Relaxed surfaces of SrCu9Al4 (I4/mcm)

Miller indices refer to the conventional cell with roughly a = 8.3 Å, c = 11.7 Å. A slab's termination, or an adsorbate's site, needn't be the most stable one. Unless it was free, the lattice is the bulk crystal's, which may come from another functional.

A (001) slab with H added as an adsorbate (Al16Cu36HSr4), relaxed in r2SCAN with the first 29 atoms held:
57
Lattice="8.2985 0 0 0 8.2985 0 0 0 27.1229" pbc="T T F"
Sr 0 0 6.593
Cu 5.109 0.865 7.38
Cu 0.865 3.189 7.38
Cu 7.434 5.109 7.38
Cu 3.189 7.434 7.38
Al 2.687 1.564 7.938
Al 6.734 2.687 7.938
Al 1.564 5.612 7.938
Al 5.612 6.734 7.938
Cu 4.149 0 9.429
Cu 6.608 0.506 9.4
Cu 0.506 1.69 9.4
Cu 4.646 2.46 9.391
Cu 2.46 3.653 9.391
Cu 0 4.149 9.429
Cu 5.838 4.646 9.391
Cu 3.653 5.838 9.391
Cu 7.792 6.608 9.4
Cu 1.69 7.792 9.4
Al 2.652 1.505 10.768
Al 6.794 2.652 10.768
Al 1.505 5.646 10.768
Al 5.646 6.794 10.768
Cu 5.112 0.953 11.49
Cu 0.953 3.186 11.49
Cu 7.346 5.112 11.49
Cu 3.186 7.346 11.49
Sr 0 0 12.3
Sr 4.149 4.149 12.323
Cu 3.198 0.96 13.145
Cu 0.961 5.102 13.122
Cu 5.101 7.335 13.147
Cu 7.355 3.217 13.153
Al 5.665 1.508 13.849
Al 2.646 6.804 13.847
Al 1.5 2.643 13.857
Al 6.801 5.657 13.866
Cu 4.163 0.014 15.195
Cu 7.809 1.71 15.229
Cu 3.657 2.478 15.215
Cu 5.857 3.653 15.227
Cu 0.042 4.184 15.229
Cu 2.475 4.66 15.179
Cu 0.515 6.615 15.218
Cu 6.634 7.817 15.222
Cu 1.686 0.494 15.252
Cu 4.647 5.84 15.257
Al 5.736 1.485 16.678
Al 1.47 2.588 16.673
Al 6.858 5.728 16.678
Al 2.597 6.849 16.671
Cu 3.304 0.981 17.226
Cu 7.357 3.303 17.245
Cu 5.05 7.368 17.218
Cu 0.98 5.019 17.304
Sr 4.134 4.18 18.036
H 2.088 5.866 18.146

A (001) slab with H added as an adsorbate (Al16Cu36HSr4), relaxed in r2SCAN with the first 29 atoms held:
57
Lattice="8.2985 0 0 0 8.2985 0 0 0 27.1229" pbc="T T F"
Sr 0 0 6.593
Cu 5.109 0.865 7.38
Cu 0.865 3.189 7.38
Cu 7.434 5.109 7.38
Cu 3.189 7.434 7.38
Al 2.687 1.564 7.938
Al 6.734 2.687 7.938
Al 1.564 5.612 7.938
Al 5.612 6.734 7.938
Cu 4.149 0 9.429
Cu 6.608 0.506 9.4
Cu 0.506 1.69 9.4
Cu 4.646 2.46 9.391
Cu 2.46 3.653 9.391
Cu 0 4.149 9.429
Cu 5.838 4.646 9.391
Cu 3.653 5.838 9.391
Cu 7.792 6.608 9.4
Cu 1.69 7.792 9.4
Al 2.652 1.505 10.768
Al 6.794 2.652 10.768
Al 1.505 5.646 10.768
Al 5.646 6.794 10.768
Cu 5.112 0.953 11.49
Cu 0.953 3.186 11.49
Cu 7.346 5.112 11.49
Cu 3.186 7.346 11.49
Sr 0 0 12.3
Sr 4.149 4.149 12.323
Cu 3.199 0.962 13.129
Cu 7.334 3.196 13.124
Cu 0.967 5.106 13.123
Cu 5.103 7.337 13.141
Al 1.502 2.642 13.843
Al 6.796 5.659 13.841
Al 5.655 1.509 13.861
Al 2.643 6.799 13.863
Cu 4.144 0.009 15.184
Cu 1.676 0.493 15.221
Cu 3.651 2.477 15.211
Cu 5.856 3.653 15.242
Cu 8.297 4.155 15.165
Cu 4.639 5.829 15.231
Cu 0.49 6.601 15.234
Cu 6.619 7.823 15.233
Cu 7.796 1.723 15.263
Cu 2.426 4.666 15.262
Al 1.475 2.585 16.64
Al 6.821 5.736 16.638
Al 5.719 1.477 16.687
Al 2.558 6.842 16.689
Cu 3.287 0.964 17.227
Cu 5.001 7.346 17.222
Cu 7.342 3.301 17.276
Cu 0.927 5.011 17.287
Sr 4.118 4.154 18.025
H 7.714 4.749 18.12

A (110) slab with H added as an adsorbate (Al16Cu36HSr4), relaxed in r2SCAN with the first 29 atoms held:
57
Lattice="8.2939 0 0 -0.0091 8.2939 0 0 0 27.1358" pbc="T T F"
Sr 2.071 2.073 6.564
Al 5.3 1.081 7.348
Al 7.136 3.066 7.348
Cu 2.988 5.262 7.436
Cu 1.145 7.179 7.436
Cu 0.595 4.711 8.029
Cu 3.538 7.73 8.029
Cu 7.71 0.634 8.052
Cu 4.726 3.513 8.052
Al 4.638 5.741 9.309
Al 7.789 6.7 9.309
Al 1.555 0.423 9.414
Cu 3.777 1.542 9.416
Cu 0.365 2.605 9.416
Al 2.587 3.724 9.414
Cu 6.748 4.478 9.413
Cu 2.067 6.22 9.421
Cu 5.679 7.963 9.413
Cu 6.218 2.073 9.484
Cu 0.586 4.752 10.704
Cu 3.547 7.689 10.704
Cu 7.696 0.579 10.787
Cu 4.74 3.568 10.787
Al 5.206 1.074 11.546
Al 7.23 3.073 11.546
Cu 3.047 5.247 11.459
Cu 1.086 7.193 11.459
Sr 2.071 2.073 12.337
Sr 6.214 6.22 12.299
Al 1.066 5.23 13.08
Al 3.083 7.228 13.093
Cu 7.214 1.096 13.16
Cu 5.229 3.062 13.163
Cu 4.738 0.611 13.946
Cu 7.71 3.554 13.913
Cu 3.551 4.746 13.855
Cu 0.602 7.722 13.852
Cu 2.618 0.341 15.246
Cu 6.232 2.086 15.165
Cu 1.543 3.814 15.21
Cu 7.915 5.698 15.2
Cu 2.063 6.222 15.152
Al 6.737 7.884 15.214
Al 3.659 2.562 15.317
Al 5.688 4.563 15.251
Cu 4.516 6.774 15.253
Al 0.486 1.589 15.374
Cu 7.695 3.601 16.568
Cu 3.562 4.766 16.594
Cu 0.556 7.666 16.594
Cu 4.726 0.566 16.678
Cu 7.106 1.117 17.214
Cu 5.3 2.992 17.219
Al 1.137 5.227 17.275
Al 2.954 7.182 17.277
H 5.569 1.379 17.982
Sr 6.215 6.228 18.072

A (110) slab with H added as an adsorbate (Al16Cu36HSr4), relaxed in r2SCAN with the first 29 atoms held:
57
Lattice="8.2939 0 0 -0.0091 8.2939 0 0 0 27.1358" pbc="T T F"
Sr 2.071 2.073 6.564
Al 5.3 1.081 7.348
Al 7.136 3.066 7.348
Cu 2.988 5.262 7.436
Cu 1.145 7.179 7.436
Cu 0.595 4.711 8.029
Cu 3.538 7.73 8.029
Cu 7.71 0.634 8.052
Cu 4.726 3.513 8.052
Al 4.638 5.741 9.309
Al 7.789 6.7 9.309
Al 1.555 0.423 9.414
Cu 3.777 1.542 9.416
Cu 0.365 2.605 9.416
Al 2.587 3.724 9.414
Cu 6.748 4.478 9.413
Cu 2.067 6.22 9.421
Cu 5.679 7.963 9.413
Cu 6.218 2.073 9.484
Cu 0.586 4.752 10.704
Cu 3.547 7.689 10.704
Cu 7.696 0.579 10.787
Cu 4.74 3.568 10.787
Al 5.206 1.074 11.546
Al 7.23 3.073 11.546
Cu 3.047 5.247 11.459
Cu 1.086 7.193 11.459
Sr 2.071 2.073 12.337
Sr 6.214 6.22 12.299
Al 1.061 5.228 13.095
Al 3.072 7.217 13.097
Cu 7.202 1.101 13.162
Cu 5.252 3.032 13.197
Cu 4.732 0.602 13.925
Cu 7.705 3.545 13.926
Cu 3.548 4.734 13.859
Cu 0.596 7.709 13.876
Cu 6.26 2.033 15.249
Cu 1.559 3.797 15.193
Al 5.718 4.554 15.219
Cu 7.93 5.685 15.243
Cu 2.062 6.224 15.184
Cu 4.522 6.736 15.2
Al 6.729 7.856 15.167
Cu 2.604 0.328 15.25
Al 0.496 1.591 15.28
Al 3.672 2.542 15.318
Cu 4.762 0.549 16.588
Cu 7.71 3.56 16.598
Cu 3.596 4.756 16.579
Cu 0.607 7.641 16.671
Cu 7.178 1.073 17.245
Cu 5.323 3.006 17.201
Al 1.2 5.148 17.277
Al 3.058 7.166 17.283
H 8.067 8.194 18.001
Sr 6.286 6.223 18.065

A (110) slab with H added as an adsorbate (Al16Cu36HSr4), relaxed in r2SCAN with the first 29 atoms held:
57
Lattice="8.2939 0 0 -0.0091 8.2939 0 0 0 27.1358" pbc="T T F"
Sr 2.071 2.073 6.564
Al 5.3 1.081 7.348
Al 7.136 3.066 7.348
Cu 2.988 5.262 7.436
Cu 1.145 7.179 7.436
Cu 0.595 4.711 8.029
Cu 3.538 7.73 8.029
Cu 7.71 0.634 8.052
Cu 4.726 3.513 8.052
Al 4.638 5.741 9.309
Al 7.789 6.7 9.309
Al 1.555 0.423 9.414
Cu 3.777 1.542 9.416
Cu 0.365 2.605 9.416
Al 2.587 3.724 9.414
Cu 6.748 4.478 9.413
Cu 2.067 6.22 9.421
Cu 5.679 7.963 9.413
Cu 6.218 2.073 9.484
Cu 0.586 4.752 10.704
Cu 3.547 7.689 10.704
Cu 7.696 0.579 10.787
Cu 4.74 3.568 10.787
Al 5.206 1.074 11.546
Al 7.23 3.073 11.546
Cu 3.047 5.247 11.459
Cu 1.086 7.193 11.459
Sr 2.071 2.073 12.337
Sr 6.214 6.22 12.299
Al 1.046 5.21 13.076
Al 3.079 7.225 13.087
Cu 7.194 1.106 13.183
Cu 5.244 3.036 13.185
Cu 3.543 4.715 13.844
Cu 0.581 7.714 13.841
Cu 4.737 0.603 13.94
Cu 7.696 3.535 13.958
Cu 2.054 6.206 15.14
Cu 2.597 0.308 15.225
Cu 6.223 2.07 15.24
Cu 1.527 3.816 15.215
Al 5.695 4.57 15.227
Cu 7.919 5.679 15.196
Cu 4.49 6.74 15.22
Al 6.721 7.849 15.214
Al 3.626 2.535 15.317
Al 0.504 1.584 15.351
Cu 4.737 0.552 16.608
Cu 3.544 4.764 16.583
Cu 0.56 7.623 16.585
Cu 7.676 3.559 16.674
Cu 7.126 1.063 17.201
Cu 5.245 3.005 17.194
Al 1.162 5.237 17.266
Al 2.979 7.209 17.288
H 8.166 4.323 18.107
Sr 6.219 6.184 18.057

A (110) slab with H added as an adsorbate (Al16Cu36HSr4), relaxed in r2SCAN with the first 29 atoms held:
57
Lattice="8.2939 0 0 -0.0091 8.2939 0 0 0 27.1358" pbc="T T F"
Sr 2.071 2.073 6.564
Al 5.3 1.081 7.348
Al 7.136 3.066 7.348
Cu 2.988 5.262 7.436
Cu 1.145 7.179 7.436
Cu 0.595 4.711 8.029
Cu 3.538 7.73 8.029
Cu 7.71 0.634 8.052
Cu 4.726 3.513 8.052
Al 4.638 5.741 9.309
Al 7.789 6.7 9.309
Al 1.555 0.423 9.414
Cu 3.777 1.542 9.416
Cu 0.365 2.605 9.416
Al 2.587 3.724 9.414
Cu 6.748 4.478 9.413
Cu 2.067 6.22 9.421
Cu 5.679 7.963 9.413
Cu 6.218 2.073 9.484
Cu 0.586 4.752 10.704
Cu 3.547 7.689 10.704
Cu 7.696 0.579 10.787
Cu 4.74 3.568 10.787
Al 5.206 1.074 11.546
Al 7.23 3.073 11.546
Cu 3.047 5.247 11.459
Cu 1.086 7.193 11.459
Sr 2.071 2.073 12.337
Sr 6.214 6.22 12.299
Al 1.054 5.227 13.088
Al 3.076 7.222 13.092
Cu 7.201 1.098 13.178
Cu 5.237 3.046 13.172
Cu 3.549 4.728 13.846
Cu 4.736 0.611 13.937
Cu 7.69 3.546 13.933
Cu 0.595 7.711 13.868
Cu 2.606 0.323 15.242
Cu 6.215 2.08 15.212
Cu 1.54 3.804 15.186
Al 5.686 4.568 15.23
Cu 7.927 5.686 15.232
Cu 2.072 6.21 15.162
Cu 4.523 6.749 15.19
Al 6.74 7.876 15.231
Al 0.487 1.586 15.334
Al 3.652 2.562 15.331
Cu 4.743 0.568 16.611
Cu 7.682 3.587 16.615
Cu 3.557 4.794 16.614
Cu 0.571 7.667 16.615
Cu 7.12 1.135 17.204
Cu 5.292 3.031 17.207
Al 1.175 5.147 17.291
Al 3.03 7.184 17.281
H 1.107 6.961 18.019
Sr 6.228 6.214 18.077
